Relaxed structures: Mg3PdGa2Al3

Films of Mg3PdGa2Al3 with (10-10) faces were cut to different thicknesses. Each has the bulk's composition, and bare surfaces. Indices refer to the conventional cell of the ordered crystal (P-62m). The in-plane lattice was held at the bulk's, and all atoms relaxed.

Mg3PdGa2Al3 (P-62m), relaxed in PBEsol (GPAW):
{"group": "P-62m", "cell": {"a": 6.882, "c": 3.904}, "sites": [["Al", "3g", 0, 0.7546, 0.5], ["Ga", "2d", "1/3", "2/3", 0.5], ["Mg", "3f", 0, 0.3986, 0], ["Pd", "1a", 0, 0, 0]]}

The (10-10) surface of Mg3PdGa2Al3 (P-62m), 5.9 Å film, relaxed in r2SCAN (VASP):
9
Lattice="6.8253 0 0 0 3.9387 0 0 0 17.7412" pbc="T T F"
Mg 1.944 0 6.639
Ga 6.794 1.969 6.819
Al 4.307 1.969 7.447
Pd 3.459 0 8.871
Mg 6.222 0 8.871
Al 1.77 1.969 8.871
Al 4.307 1.969 10.294
Ga 6.794 1.969 10.922
Mg 1.944 0 11.102

The (10-10) surface of Mg3PdGa2Al3 (P-62m), 5.9 Å film, relaxed in PBEsol (GPAW):
9
Lattice="6.8818 0 0 0 3.9041 0 0 0 17.7412" pbc="T T F"
Mg 1.992 0 6.616
Ga 6.854 1.952 6.83
Al 4.331 1.952 7.423
Pd 3.477 0 8.871
Mg 6.24 0 8.871
Al 1.779 1.952 8.871
Al 4.331 1.952 10.318
Ga 6.854 1.952 10.911
Mg 1.992 0 11.125

The (10-10) surface of Mg3PdGa2Al3 (P-62m), 11.9 Å film, relaxed in r2SCAN (VASP):
18
Lattice="6.8253 0 0 0 3.9387 0 0 0 23.6785" pbc="T T F"
Mg 1.871 0 6.596
Ga 6.79 1.969 6.758
Al 4.323 1.969 7.459
Pd 3.436 0 8.778
Mg 6.217 0 8.869
Al 1.725 1.969 8.874
Al 4.256 1.969 10.289
Ga 0.014 1.969 10.886
Mg 2.082 0 11.199
Mg 5.494 0 12.48
Ga 3.426 1.969 12.792
Al 0.843 1.969 13.39
Mg 2.805 0 14.809
Al 5.137 1.969 14.805
Pd 0.024 0 14.901
Al 0.911 1.969 16.22
Ga 3.377 1.969 16.92
Mg 5.284 0 17.083

The (10-10) surface of Mg3PdGa2Al3 (P-62m), 11.9 Å film, relaxed in PBEsol (GPAW):
18
Lattice="6.8818 0 0 0 3.9041 0 0 0 23.6785" pbc="T T F"
Mg 1.92 0 6.556
Ga 6.848 1.952 6.713
Al 4.353 1.952 7.411
Pd 3.461 0 8.763
Mg 6.249 0 8.841
Al 1.735 1.952 8.854
Al 4.29 1.952 10.273
Ga 0.012 1.952 10.881
Mg 2.101 0 11.186
Mg 5.542 0 12.493
Ga 3.453 1.952 12.798
Al 0.849 1.952 13.405
Mg 2.808 0 14.838
Al 5.176 1.952 14.824
Pd 0.02 0 14.915
Al 0.912 1.952 16.268
Ga 3.407 1.952 16.966
Mg 5.36 0 17.122

The (10-10) surface of Mg3PdGa2Al3 (P-62m), 17.8 Å film, relaxed in r2SCAN (VASP):
27
Lattice="6.8253 0 0 0 3.9387 0 0 0 29.6159" pbc="T T F"
Mg 1.872 0 6.657
Ga 6.776 1.969 6.824
Al 4.305 1.969 7.495
Pd 3.43 0 8.838
Mg 6.201 0 8.909
Al 1.73 1.969 8.911
Al 4.256 1.969 10.337
Ga 0.011 1.969 10.899
Mg 2.065 0 11.248
Mg 5.471 0 12.443
Ga 3.429 1.969 12.831
Al 0.856 1.969 13.376
Pd 0.013 0 14.808
Mg 2.761 0 14.808
Al 5.155 1.969 14.808
Al 0.856 1.969 16.24
Ga 3.429 1.969 16.785
Mg 5.471 0 17.173
Mg 2.065 0 18.367
Ga 0.011 1.969 18.716
Al 4.256 1.969 19.279
Mg 6.201 0 20.707
Al 1.73 1.969 20.705
Pd 3.43 0 20.778
Al 4.305 1.969 22.121
Ga 6.776 1.969 22.792
Mg 1.872 0 22.959

The (10-10) surface of Mg3PdGa2Al3 (P-62m), 17.8 Å film, relaxed in PBEsol (GPAW):
27
Lattice="6.8818 0 0 0 3.9041 0 0 0 29.6159" pbc="T T F"
Mg 1.926 0 6.559
Ga 6.839 1.952 6.728
Al 4.339 1.952 7.399
Pd 3.454 0 8.779
Mg 6.233 0 8.835
Al 1.738 1.952 8.845
Al 4.29 1.952 10.279
Ga 0.01 1.952 10.854
Mg 2.09 0 11.192
Mg 5.527 0 12.438
Ga 3.453 1.952 12.809
Al 0.853 1.952 13.357
Pd 0.01 0 14.808
Mg 2.757 0 14.808
Al 5.195 1.952 14.808
Al 0.853 1.952 16.259
Ga 3.453 1.952 16.807
Mg 5.527 0 17.178
Mg 2.09 0 18.423
Ga 0.01 1.952 18.762
Al 4.29 1.952 19.337
Pd 3.454 0 20.837
Mg 6.233 0 20.781
Al 1.738 1.952 20.77
Al 4.339 1.952 22.217
Ga 6.839 1.952 22.888
Mg 1.926 0 23.057
